Relaxed structures from a DFT study of randomly placed Al atoms on Mo sites in Mo2N (I41/amd); 12.0 per 100 lattice sites, or 18% of the Mo sites

They can include metastable forms, forms that only their symmetry keeps from distorting, and reference structures, such as a clean host or a free molecule. Many lattices were held, and may come from another functional. Learned potentials proposed many of the starting structures, and made any amorphous part.

A periodic cell (23 Al, 105 Mo and 64 N atoms), relaxed in PBEsol with the lattice free:
192
Lattice="-6.3053 -10.5045 -3.9497 10.5157 -6.2988 -3.9718 2.0879 -6.3108 11.8946" pbc="T T T"
Mo 4.197 -16.776 -5.959
Mo 2.093 -14.696 -5.966
Mo 4.248 -12.586 -5.9
N 4.218 -14.686 -5.802
Mo -2.162 -12.631 -4.066
Mo 6.37 -12.614 -4.143
N 2.066 -10.4 -4.116
Mo 6.353 -8.41 -4.079
N 6.315 -14.706 -3.961
N 6.239 -10.527 -3.952
Mo 8.381 -10.526 -3.982
Mo 2.144 -12.53 -3.896
Mo -4.201 -10.506 -3.881
N -2.105 -10.509 -3.927
Al 4.165 -10.486 -3.899
Mo 0.023 -14.705 -3.782
N 2.113 -14.682 -3.85
Mo 0.005 -10.54 -3.817
Mo 4.188 -14.724 -3.743
Mo 4.203 -16.773 -2.192
Mo 0.019 -8.414 -2.165
Mo 4.218 -8.432 -2.244
Mo -4.218 -12.646 -2.125
Mo -0.016 -12.594 -2.112
Al 4.188 -12.63 -2.073
Mo -4.207 -8.39 -2.078
Mo 8.416 -8.395 -2.108
Al 4.205 -4.2 -2.115
N 2.107 -16.814 -2.026
N -2.132 -12.623 -1.964
N 6.243 -12.572 -2.022
Mo 8.381 -12.597 -2.032
Mo 2.091 -10.584 -2.011
N -2.1 -8.429 -1.992
N 2.123 -8.425 -1.992
N 6.308 -8.395 -2.003
N 2.095 -4.194 -1.989
N 6.255 -4.172 -1.969
N 6.304 -16.774 -1.928
Al 2.098 -14.732 -1.855
Mo 6.354 -14.683 -1.875
Mo -2.068 -10.527 -1.856
Mo -2.146 -6.322 -1.887
N 2.063 -12.738 -1.796
Mo 6.402 -10.473 -1.847
Mo 2.075 -6.3 -1.834
Al 6.301 -6.257 -1.843
Mo -0.051 -10.534 -0.169
Mo 8.326 -10.488 -0.195
N 4.22 -8.431 -0.16
Mo 8.39 -6.294 -0.166
N 4.199 -16.777 -0.119
Al -0.173 -14.726 -0.098
N -4.191 -12.617 -0.064
N 4.268 -12.584 -0.125
N 0.034 -8.444 -0.079
Mo 4.207 -6.337 -0.071
N -0.007 -4.211 -0.121
N 4.216 -4.228 -0.1
Mo 4.273 -14.673 -0.031
N 0.076 -12.696 -0.002
Mo -4.106 -10.52 -0.037
Mo 4.312 -10.496 -0.02
N 8.481 -8.407 -0.013
Mo -0.028 -6.321 0.01
Mo 0.031 -2.134 0.042
Mo 4.1 -18.821 0.072
Mo 2.074 -16.8 0.092
Mo 6.335 -16.725 0.14
Mo -2.11 -12.573 0.124
Mo 6.377 -12.587 0.06
N 8.565 -12.567 0.053
Al 2.122 -12.419 0.13
Mo -2.068 -8.424 0.103
Al 2.114 -8.427 0.05
Mo 6.326 -8.428 0.111
Al 10.531 -8.315 0.11
Mo 2.092 -4.235 0.086
Mo 6.277 -18.813 1.835
Al 2.125 -14.768 1.85
Mo 2.098 -6.276 1.82
Mo 6.307 -6.34 1.816
Mo -2.111 -14.69 1.928
N 0.089 -14.703 1.888
Mo 6.291 -14.72 1.863
Mo -2.088 -10.519 1.945
N 0.019 -10.499 1.894
Mo 6.381 -10.491 1.923
N 8.585 -10.495 1.923
Mo 2.066 -18.865 2
Mo 4.234 -16.855 1.973
N 8.423 -14.713 1.969
Mo 4.255 -12.611 1.988
Mo 2.116 -10.487 1.956
Mo 4.274 -8.408 1.966
N 4.188 -6.324 2.035
Mo -0.026 -4.188 1.973
Mo 4.123 -4.209 1.993
Mo -0.069 -16.826 2.1
N 4.209 -14.747 2.08
Mo -4.18 -12.577 2.051
Mo -0.032 -12.61 2.094
N 4.265 -10.505 2.083
Al 10.569 -10.441 2.062
Mo -0.027 -8.39 2.057
Mo 8.336 -8.382 2.125
N 0.015 -6.274 2.104
N 0.012 -2.087 2.136
N 4.184 -18.996 2.15
Mo 8.348 -16.796 2.181
Mo 8.416 -12.611 2.169
N 2.097 -14.728 3.789
Mo -2.06 -12.594 3.823
Mo 6.302 -12.61 3.78
Mo 10.425 -12.602 3.833
Mo -2.089 -8.383 3.835
Al 2.149 -8.423 3.816
Mo 6.361 -8.374 3.758
N 6.289 -18.952 3.883
Mo 2.013 -16.794 3.917
Mo 6.322 -16.817 3.929
Mo 2.092 -12.636 3.882
N 2.045 -6.38 3.944
Mo 6.4 -21.021 4
N -2.194 -14.701 4.002
Mo -0.063 -14.732 3.998
N 6.267 -14.704 3.954
Mo 0.014 -10.575 3.985
N 6.249 -10.492 3.998
Mo 8.361 -10.49 4.02
N 6.247 -6.281 3.959
Mo 2.117 -4.228 3.969
Al 4.203 -18.977 4.09
N 2.155 -18.907 4.1
Mo 8.385 -14.681 4.093
Al -4.263 -14.603 4.114
N -2.089 -10.49 4.053
N 2.088 -10.532 4.091
N 10.523 -10.478 4.056
Al 0.051 -6.412 4.103
Mo 4.14 -6.231 4.114
Mo 4.191 -14.695 4.157
Mo 4.162 -10.614 4.174
Al 4.194 -16.752 5.849
Mo -0.029 -12.688 5.801
N 2.105 -8.356 5.795
N 6.271 -8.412 5.831
Mo 8.416 -16.856 5.865
N -2.198 -16.826 5.94
Mo -0.058 -16.773 5.879
Mo 1.974 -14.709 5.881
N -2.143 -12.616 5.906
N 2.054 -12.571 5.945
Mo 4.176 -12.65 5.856
N 6.283 -12.596 5.856
Mo 4.181 -8.338 5.913
N 2.089 -16.863 5.987
N 6.307 -16.796 6.047
Mo 8.38 -12.607 5.964
N 10.584 -12.579 5.957
Al 10.376 -10.556 6.048
Mo 0.035 -8.452 5.988
Al 2.083 -18.941 6.127
Mo -2.05 -14.732 6.103
Mo 6.361 -14.694 6.071
Al 10.477 -14.67 6.083
Al 2.132 -10.48 6.066
Mo 6.299 -10.51 6.07
Mo 2.076 -6.264 6.077
N 2.103 -4.16 6.11
Mo -0.071 -14.705 7.818
Al 4.161 -14.704 7.847
Al -0.06 -10.491 7.832
Mo 4.201 -10.527 7.789
Mo 8.347 -10.508 7.841
Mo 4.157 -6.297 7.782
N 0.006 -12.592 7.92
Mo 2.061 -8.437 7.915
Mo 6.303 -8.372 7.922
Mo -2.121 -12.676 8.002
N 4.214 -12.633 7.969
Mo 6.318 -12.597 7.97
N 4.176 -8.401 7.993
Mo 2.11 -12.613 8.056
N 8.417 -12.604 8.07
Mo 10.491 -12.584 8.134
N -0.03 -8.359 8.101
Mo 2.08 -10.642 9.688
N 0.003 -10.547 9.776
Al 2.059 -6.446 9.803
Mo 4.256 -8.428 10.066
N 2.07 -6.317 11.771

A periodic cell (23 Al, 105 Mo and 64 N atoms), relaxed in PBEsol with the lattice free:
192
Lattice="-8.4188 4.2107 -7.8523 8.4481 4.2088 -7.8848 0.0165 -12.6339 -7.8708" pbc="T T T"
N 0.047 -2.104 -21.671
Mo -0.012 -4.201 -21.48
Al 2.143 -4.207 -19.829
Mo -2.027 -4.267 -19.655
Mo 0.025 -2.059 -19.564
N 2.148 -2.078 -19.647
Mo -4.196 -6.322 -19.501
Mo 0.047 -6.344 -19.543
N -2.07 -2.114 -19.513
Mo 0.058 2.127 -19.504
Mo -4.208 -4.265 -17.9
Al 4.259 -4.205 -17.939
Mo 0.053 4.209 -17.863
Mo 0.076 -4.228 -17.839
N 2.212 -4.194 -17.834
N -2.066 -0.01 -17.8
Mo 0.039 0.036 -17.712
N 2.165 0.031 -17.745
Mo -2.129 -6.297 -17.647
Mo 2.158 -6.323 -17.62
N -2.084 -4.128 -17.568
Al -2.003 -2.089 -17.572
Mo 2.151 -2.07 -17.597
Mo -4.258 -6.305 -15.871
Mo 4.252 -6.276 -15.89
N 4.251 -4.196 -15.944
Al -4.254 -2.104 -15.869
Mo 0.136 -2.115 -15.875
Mo 0.112 -6.347 -15.838
N -0.007 -4.231 -15.775
N -4.163 -4.146 -15.79
Mo 4.205 -2.127 -15.817
Al 0.01 2.08 -15.829
N 0.013 4.133 -15.776
Mo 0.02 6.303 -15.829
N 4.267 -8.397 -15.706
Mo 2.096 -4.237 -15.737
Mo 6.378 -4.224 -15.699
Mo -2.058 0.015 -15.664
Al -6.277 -8.403 -15.62
Al -2.119 -8.437 -15.61
Mo 2.151 -8.434 -15.622
Al -2.091 -4.291 -15.6
N 0.031 -0.061 -15.579
Mo 2.124 -0.069 -15.612
Al -2.06 4.224 -15.611
Mo 2.122 4.263 -15.606
Mo -2.063 2.048 -13.979
Mo 2.122 2.182 -13.977
Mo -6.306 -6.325 -13.86
Mo -2.079 -6.339 -13.936
Mo 2.157 -6.295 -13.91
N -4.186 -2.111 -13.919
Al 6.355 -2.112 -13.904
Mo 2.145 6.261 -13.921
Mo -2.076 6.353 -13.942
Mo 0.043 -8.433 -13.767
N 4.25 -6.357 -13.814
N -4.177 -6.337 -13.811
N 0.038 -6.328 -13.754
Mo 4.197 -4.203 -13.839
Mo 2.133 -2.153 -13.78
Mo -6.287 -2.134 -13.77
Mo -2.081 -2.112 -13.819
N 0 -2.113 -13.832
N -4.165 2.107 -13.774
N 0.031 2.121 -13.848
Mo 6.363 -6.39 -13.745
Mo -4.205 -4.203 -13.686
Mo 0.041 -4.204 -13.677
N 4.239 -2.123 -13.691
Mo -4.188 0.019 -13.65
Mo 4.207 -0.035 -13.712
N 4.237 2.077 -13.712
Mo 0.08 4.212 -13.684
N 0.021 6.33 -13.746
Mo 4.249 -8.467 -13.627
Mo -4.203 -8.416 -13.552
Al 0.044 0.025 -13.618
Al -2.056 -8.404 -11.968
Al 2.086 -8.441 -11.982
Mo -6.238 -4.218 -11.958
Mo -2.094 -4.226 -11.97
Mo 6.319 -4.233 -12.038
Mo -2.108 0.006 -11.959
N 6.347 -2.144 -11.922
Mo -6.27 0.012 -11.936
N -2.079 2.101 -11.878
N 2.139 2.102 -11.892
Mo 2.155 4.206 -11.946
N -2.084 6.288 -11.878
N -2.082 -10.515 -11.786
N 2.129 -6.36 -11.803
N -2.073 -6.31 -11.793
Mo 2.062 -4.261 -11.811
Mo -4.208 -2.129 -11.842
Mo 2.149 0.014 -11.828
Mo 6.3 -0.035 -11.81
N 6.326 2.088 -11.835
Mo -2.051 4.209 -11.807
N 2.13 6.309 -11.81
Mo 4.254 -6.282 -11.718
Mo -4.19 -6.198 -11.743
Mo 0.024 -6.227 -11.683
N -6.307 -2.108 -11.668
N -2.097 -2.104 -11.717
Mo 0.032 -2.109 -11.737
N 2.137 -2.121 -11.672
N -6.316 2.099 -11.668
Mo 0.022 2.112 -11.721
Mo 4.242 6.209 -11.742
Mo 4.229 -2.127 -11.594
Mo -4.225 2.09 -11.644
Mo 4.232 2.08 -11.649
N 2.103 -8.392 -10.011
Mo -4.197 -4.236 -9.959
Mo 0.011 0.013 -9.961
Mo -4.192 0.076 -10.011
Al 0.02 4.192 -9.985
Mo -4.218 4.258 -9.951
N -2.124 -8.4 -9.935
N -2.116 -4.193 -9.875
Mo 4.263 -4.238 -9.947
N -6.291 -0.08 -9.852
N -2.093 -0.013 -9.863
Mo 4.223 0.02 -9.906
Mo 4.226 4.187 -9.911
N 6.33 4.228 -9.864
Mo 0.007 -8.395 -9.798
Mo -0.02 -4.214 -9.838
Mo 6.353 -2.098 -9.833
Mo -2.109 2.134 -9.781
Mo 2.147 2.085 -9.8
Mo 6.323 2.08 -9.765
N -6.337 4.197 -9.79
N 2.122 4.203 -9.83
Mo -2.062 -10.505 -9.711
Mo 2.092 -10.534 -9.723
Mo -2.047 -6.295 -9.705
Mo 2.058 -6.259 -9.73
N 2.122 -4.13 -9.717
Al -6.229 -2.118 -9.704
Mo -2.084 -2.106 -9.655
Al 2.108 -2.111 -9.689
N 2.113 -0.067 -9.732
N 6.355 0.006 -9.713
Al -6.331 2.125 -9.704
N -2.123 4.229 -9.7
Mo -0.006 -10.527 -7.983
Mo 0.026 -6.299 -7.962
Mo 4.334 -2.121 -7.988
Mo -4.188 2.118 -8.017
Mo 0.018 2.133 -7.978
N 0.055 4.21 -8.026
N 0.023 -12.621 -7.876
Mo 2.1 -8.492 -7.916
N -4.191 -4.203 -7.895
N 4.19 -4.23 -7.862
Mo -4.134 -2.09 -7.895
Mo -0.053 -2.08 -7.909
N -4.206 0.011 -7.921
N 0.022 0.017 -7.907
Mo 4.241 2.102 -7.949
N -4.22 4.221 -7.878
Mo -2.063 -4.163 -7.776
Mo -2.075 0.008 -7.763
N 4.237 -0.009 -7.82
Mo 6.352 4.145 -7.779
N 0.021 -8.414 -7.713
N 0.09 -4.2 -7.739
Al 2.127 -4.138 -7.704
Al 2.132 0.044 -7.749
Mo 2.11 2.157 -6.07
Mo -2.093 -2.029 -6.03
Mo -2.106 2.079 -6.034
N -0.012 -6.311 -5.897
Mo 2.159 -1.993 -5.944
N 4.228 2.022 -5.881
N -4.207 2.121 -5.941
N 0.019 2.092 -5.886
Al 0.036 -8.382 -5.756
N 0.003 -2.138 -5.846
Mo -4.212 -0.029 -5.836
Mo -0.055 -0.039 -5.804
Al 4.305 -0.041 -5.798
Al -0.01 -4.232 -5.735
Mo -2.105 0.019 -4.055
Al 2.052 -0.018 -3.96
N 2.113 2.051 -3.923
Mo 0.004 2.023 -3.814
Mo 0.008 -2.168 -3.734
Mo -0.032 0.032 -2.086

A periodic cell (23 Al, 105 Mo and 64 N atoms), relaxed in PBEsol with the lattice free:
192
Lattice="-8.4233 8.4168 0.0306 2.1321 2.0878 -11.8752 -10.5032 -10.5092 -3.9426" pbc="T T T"
N -8.288 -2.131 -13.978
Al -6.268 -2.147 -13.992
N -8.362 -6.309 -13.866
Mo -10.438 -2.151 -13.943
Mo -14.691 -2.062 -13.947
Mo -14.669 2.07 -13.938
Al -10.501 2.164 -13.907
Mo -10.481 -6.319 -13.764
Mo -4.263 -4.218 -13.762
N -12.574 -2.088 -13.844
N -4.167 -2.136 -13.806
Al -8.336 -0.021 -13.833
N -12.565 2.087 -13.816
Mo -12.549 -4.19 -13.712
Mo -8.456 -4.203 -13.692
Mo -16.78 -0.007 -13.671
Mo -12.651 0 -13.659
Mo -6.221 -0.014 -12.149
Mo -2.114 4.19 -12.051
Mo -10.493 -4.176 -11.963
N -6.301 -2.091 -11.952
Mo -6.272 8.394 -11.956
N -6.273 -6.31 -11.896
Mo -6.325 -4.199 -11.868
N -14.712 -2.117 -11.864
Mo -8.415 -2.098 -11.853
Mo -2.069 -0.08 -11.927
Mo -14.759 0.006 -11.948
Al -10.507 -0.001 -11.928
N -10.475 2.033 -11.894
Mo -4.199 2.094 -11.882
Al -10.477 4.158 -11.896
Mo -6.295 4.168 -11.865
N -10.488 6.201 -11.928
N -2.075 6.286 -11.854
Mo -8.411 -6.307 -11.782
Mo -12.601 -2.164 -11.76
N -10.518 -2.087 -11.806
Mo -4.177 -2.101 -11.759
Mo -8.36 2.129 -11.787
N -2.085 2.082 -11.795
Mo -4.198 6.293 -11.76
N -6.294 10.496 -11.813
N -10.487 -6.318 -11.672
Mo 0.006 2.045 -11.744
N -6.268 2.055 -11.73
Mo -12.594 2.192 -11.741
Mo -8.368 6.273 -11.721
N -6.279 6.281 -11.679
Mo -4.178 -4.178 -10.054
Mo -4.211 -0.016 -10.092
Mo -12.603 -4.215 -9.951
Mo -8.405 -4.122 -9.952
N -10.533 0.009 -9.963
Mo 0.021 0.002 -10.045
Al -12.608 0.057 -10.011
N -6.297 0.051 -10.02
Mo -8.387 4.177 -10
Mo -4.156 4.156 -9.976
N -10.505 -4.19 -9.915
Mo -2.09 -2.062 -9.873
Mo -16.813 -0.09 -9.908
N -14.691 0.008 -9.852
N -2.063 4.206 -9.948
N -6.304 8.385 -9.875
Mo -6.312 -6.275 -9.823
N -6.279 -4.182 -9.779
Mo -14.787 -2.115 -9.783
Mo -6.329 -2.101 -9.848
Mo -8.379 -0.008 -9.826
N -2.11 0.02 -9.839
Mo -10.423 2.107 -9.762
N -10.51 4.223 -9.847
N -6.283 4.286 -9.758
Al -10.52 -6.319 -9.702
Mo -10.438 -2.104 -9.726
Mo -6.266 2.147 -9.652
Mo -2.12 2.1 -9.732
Al -6.226 6.316 -9.73
Mo -8.369 -6.306 -8.082
Al -12.622 -2.088 -8.089
Mo -12.668 -6.302 -8.021
Mo -16.852 -2.13 -7.994
Mo -8.402 -2.109 -7.991
N -12.602 -0.047 -8.035
N -4.175 -0.014 -8.015
Mo -8.404 2.102 -7.969
Mo -4.12 2.079 -7.984
Mo 0.015 2.063 -8.039
Al -8.497 6.274 -7.973
Mo -4.103 6.294 -8.041
N -12.617 -4.218 -7.852
Mo -4.217 -2.096 -7.872
Mo -6.294 -0.06 -7.904
Mo -10.476 0.037 -7.88
Mo -12.666 2.096 -7.946
N -12.595 4.216 -7.935
N -4.21 4.198 -7.904
N -8.417 8.379 -7.88
Mo -10.519 -8.416 -7.796
Mo -14.724 -4.254 -7.836
Mo -10.503 -4.189 -7.809
N -8.382 -4.218 -7.844
N -16.809 -0.007 -7.822
N -8.379 -0.001 -7.754
Mo -14.709 0.079 -7.792
Mo -2.079 0.072 -7.764
Al -10.493 4.167 -7.813
Al -6.323 4.208 -7.773
Mo -2.072 4.248 -7.843
N -8.366 4.262 -7.822
Mo -6.316 8.445 -7.764
Mo -6.27 -4.156 -7.71
N -12.614 -2.082 -6.131
Mo -10.546 -2.115 -6.095
Mo -10.501 2.1 -6.054
N -12.605 -6.284 -5.956
Mo -10.503 -6.262 -5.956
N -8.404 -6.282 -6.011
Mo -6.31 -6.291 -6.043
Mo -14.68 -2.092 -5.956
Mo -6.313 -2.128 -6.022
Al -6.346 2.031 -6.02
N 0.011 2.103 -5.972
N -8.409 6.314 -6.025
N -4.236 6.288 -5.973
Mo -6.314 6.358 -5.954
N -16.802 -2.091 -5.911
N -8.421 -2.064 -5.907
Mo -2.07 -2.052 -5.902
Mo -4.08 -0.003 -5.924
Mo -12.63 0.064 -5.937
Mo -2.09 2.041 -5.87
N -4.242 2.079 -5.868
Mo -12.618 -4.199 -5.782
Mo -4.17 -4.185 -5.823
N -4.201 -2.077 -5.778
Al -8.467 -0.041 -5.813
N -8.37 1.953 -5.814
N -12.607 2.139 -5.836
Al -8.457 4.18 -5.821
Mo -4.192 4.167 -5.795
Mo -8.392 8.415 -5.789
Mo -8.367 -4.162 -5.745
Mo -16.795 0.01 -5.743
Mo -10.458 -8.402 -4.082
Mo -6.297 -4.177 -4.082
Al -10.519 -4.094 -4.067
Mo -14.743 0.017 -4.059
N -6.31 1.947 -4.08
Mo -6.248 4.136 -4.057
Mo -10.503 4.166 -4.093
N -6.284 -6.294 -3.973
Mo -14.706 -4.195 -4.045
Mo -12.62 -2.085 -4.024
Al -10.612 0.008 -4.001
Al -6.206 -0.021 -4.039
Mo -2.017 -0.041 -4.04
Mo -8.405 -6.368 -3.923
N -10.496 -6.325 -3.857
N -14.691 -2.088 -3.866
N -10.486 -2.026 -3.925
N -6.205 -2.025 -3.942
N -10.51 2.041 -3.939
Mo -8.474 6.32 -3.938
N -6.344 6.252 -3.869
Mo -12.587 -6.283 -3.842
Mo -16.808 -2.06 -3.832
Mo -8.328 -2.094 -3.753
Al -4.174 -2.086 -3.816
N -2.184 -2.142 -3.798
N -2.101 2.078 -3.772
Al -8.448 2.164 -3.836
Mo -4.188 2.156 -3.79
Mo -12.612 2.143 -3.73
N -6.312 0.013 -2.078
Mo -4.212 4.241 -2.067
N -10.599 -0.056 -2.017
Mo -4.196 0.017 -2.009
N -2.1 -0.035 -1.997
Mo -8.431 0.053 -1.98
Mo -6.303 2.128 -1.977
Al -12.612 4.137 -2.016
N -10.565 4.207 -1.968
N -6.327 4.24 -1.973
Mo -8.418 8.402 -2.029
Mo -6.239 -2.119 -1.864
Mo -8.435 4.115 -1.91
Mo -10.467 2.081 -1.808
Al -2.079 2.077 -1.816
Al -10.466 6.267 -1.791
Mo -6.299 6.317 -1.805

A periodic cell (128 Mo and 64 N atoms), relaxed in PBEsol with the lattice free:
192
Lattice="-6.2872 -10.4433 -4.0702 10.4852 -6.2662 -4.0801 2.0894 -6.2655 12.219" pbc="T T T"
N 4.197 -16.709 -8.046
N 4.198 -14.621 -6.218
Mo 2.103 -14.619 -6.083
Mo 4.197 -16.71 -5.946
Mo 4.197 -12.533 -5.945
Mo -2.094 -12.531 -4.241
Mo 2.099 -12.531 -4.243
Mo 6.292 -12.532 -4.246
Mo 6.292 -8.354 -4.246
Mo 0 -14.622 -4.103
Mo 4.193 -14.622 -4.106
Mo -4.193 -10.445 -4.101
Mo 0 -10.445 -4.103
Mo 4.193 -10.445 -4.106
Mo 8.386 -10.445 -4.108
N 2.097 -14.62 -3.971
N 6.29 -14.621 -3.973
N -2.095 -10.443 -3.968
N 2.098 -10.443 -3.97
N 6.291 -10.443 -3.973
N 2.099 -16.71 -2.143
N 6.292 -16.71 -2.146
N -2.094 -12.532 -2.141
N 2.099 -12.532 -2.143
N 6.292 -12.533 -2.146
N -2.094 -8.355 -2.141
N 2.099 -8.355 -2.143
N 6.292 -8.355 -2.146
N 2.099 -4.178 -2.143
N 6.292 -4.178 -2.146
Mo 4.197 -16.708 -2.011
Mo -4.189 -12.531 -2.006
Mo 0.004 -12.53 -2.008
Mo 4.197 -12.531 -2.011
Mo 8.39 -12.531 -2.013
Mo -4.189 -8.353 -2.005
Mo 0.004 -8.353 -2.008
Mo 4.197 -8.353 -2.01
Mo 8.39 -8.353 -2.013
Mo 4.197 -4.176 -2.01
Mo 2.098 -14.621 -1.871
Mo 6.291 -14.622 -1.873
Mo -2.095 -10.444 -1.868
Mo 2.098 -10.444 -1.87
Mo 6.291 -10.444 -1.873
Mo -2.095 -6.267 -1.868
Mo 2.098 -6.267 -1.87
Mo 6.291 -6.267 -1.873
Mo 4.193 -18.797 -0.172
Mo 0 -14.62 -0.169
Mo 4.193 -14.62 -0.171
Mo -4.193 -10.443 -0.166
Mo 0 -10.443 -0.169
Mo 4.193 -10.443 -0.171
Mo 8.386 -10.443 -0.174
Mo 0 -6.265 -0.168
Mo 4.193 -6.266 -0.171
Mo 8.386 -6.265 -0.173
Mo 0.001 -2.088 -0.168
Mo 2.094 -16.711 -0.031
Mo 6.287 -16.711 -0.034
Mo -2.099 -12.533 -0.029
Mo 2.094 -12.533 -0.031
Mo 6.287 -12.533 -0.034
Mo -2.099 -8.356 -0.029
Mo 2.094 -8.356 -0.031
Mo 6.287 -8.356 -0.033
Mo 10.48 -8.356 -0.036
Mo 2.094 -4.179 -0.031
N -0.002 -16.709 0.104
N 4.192 -16.709 0.102
N -4.195 -12.532 0.107
N -0.002 -12.532 0.104
N 4.191 -12.532 0.102
N 8.385 -12.532 0.099
N -0.002 -8.354 0.104
N 4.191 -8.355 0.102
N 8.385 -8.354 0.099
N -0.002 -4.177 0.104
N 4.192 -4.177 0.102
N 4.193 -18.798 1.928
N 0 -14.621 1.931
N 4.193 -14.621 1.929
N 8.386 -14.621 1.926
N 0 -10.443 1.931
N 4.193 -10.444 1.929
N 8.386 -10.444 1.926
N 0 -6.266 1.932
N 4.193 -6.267 1.929
N 0 -2.089 1.932
Mo 2.098 -18.796 2.064
Mo 6.292 -18.796 2.061
Mo -2.095 -14.619 2.067
Mo 2.098 -14.619 2.064
Mo 6.291 -14.619 2.062
Mo -2.095 -10.442 2.067
Mo 2.098 -10.442 2.064
Mo 6.291 -10.442 2.062
Mo 10.484 -10.442 2.059
Mo 2.098 -6.265 2.064
Mo 6.291 -6.265 2.062
Mo 0 -16.71 2.204
Mo 4.192 -16.71 2.201
Mo -4.194 -12.533 2.207
Mo -0.001 -12.533 2.204
Mo 4.192 -12.533 2.202
Mo 8.385 -12.533 2.199
Mo -0.001 -8.355 2.204
Mo 4.192 -8.355 2.202
Mo 8.385 -8.355 2.199
Mo -0.001 -4.178 2.205
Mo 4.192 -4.178 2.202
Mo 6.288 -20.886 3.9
Mo 2.094 -16.709 3.903
Mo 6.288 -16.708 3.901
Mo -2.099 -12.531 3.906
Mo 2.094 -12.531 3.904
Mo 6.288 -12.531 3.901
Mo 10.48 -12.531 3.898
Mo -2.099 -8.354 3.906
Mo 2.094 -8.354 3.904
Mo 6.287 -8.354 3.901
Mo 2.094 -4.177 3.904
Mo 4.189 -18.799 4.041
Mo -4.198 -14.622 4.046
Mo -0.005 -14.622 4.043
Mo 4.188 -14.622 4.041
Mo 8.382 -14.622 4.039
Mo -0.005 -10.444 4.044
Mo 4.188 -10.445 4.041
Mo 8.381 -10.444 4.039
Mo -0.005 -6.267 4.044
Mo 4.188 -6.267 4.041
N 2.093 -18.798 4.176
N 6.286 -18.797 4.174
N -2.1 -14.62 4.179
N 2.093 -14.62 4.177
N 6.286 -14.62 4.174
N -2.1 -10.443 4.179
N 2.093 -10.443 4.177
N 6.286 -10.443 4.174
N 10.479 -10.443 4.171
N 2.092 -6.266 4.177
N -2.099 -16.709 6.006
N 2.095 -16.709 6.004
N 6.287 -16.709 6.001
N -2.099 -12.532 6.006
N 2.094 -12.532 6.004
N 6.287 -12.532 6.001
N 10.481 -12.532 5.998
N 2.094 -8.355 6.004
N 6.287 -8.355 6.001
N 2.094 -4.178 6.004
Mo -0.001 -16.707 6.139
Mo 4.193 -16.707 6.136
Mo 8.386 -16.708 6.134
Mo -0.001 -12.53 6.139
Mo 4.192 -12.53 6.137
Mo 8.386 -12.53 6.134
Mo -0.001 -8.353 6.139
Mo 4.192 -8.353 6.137
Mo 2.094 -18.798 6.276
Mo -2.099 -14.621 6.279
Mo 2.094 -14.621 6.277
Mo 6.287 -14.621 6.274
Mo 10.48 -14.621 6.271
Mo -2.1 -10.444 6.279
Mo 2.094 -10.444 6.277
Mo 6.287 -10.444 6.274
Mo 10.48 -10.444 6.271
Mo 2.093 -6.267 6.277
Mo -0.004 -14.62 7.978
Mo 4.189 -14.619 7.976
Mo -0.004 -10.442 7.978
Mo 4.189 -10.442 7.976
Mo 8.382 -10.443 7.973
Mo 4.189 -6.265 7.976
Mo -2.104 -12.533 8.118
Mo 2.089 -12.533 8.116
Mo 6.283 -12.533 8.113
Mo 10.476 -12.533 8.111
Mo 2.089 -8.355 8.116
Mo 6.283 -8.355 8.113
N 4.187 -12.531 8.249
N 8.38 -12.531 8.246
N 4.187 -8.354 8.249
N -0.006 -12.531 8.251
N -0.006 -8.354 8.251
N -0.005 -10.443 10.078
Mo 2.094 -10.441 10.211
Mo 2.094 -6.264 10.211
Mo 4.188 -8.355 10.349
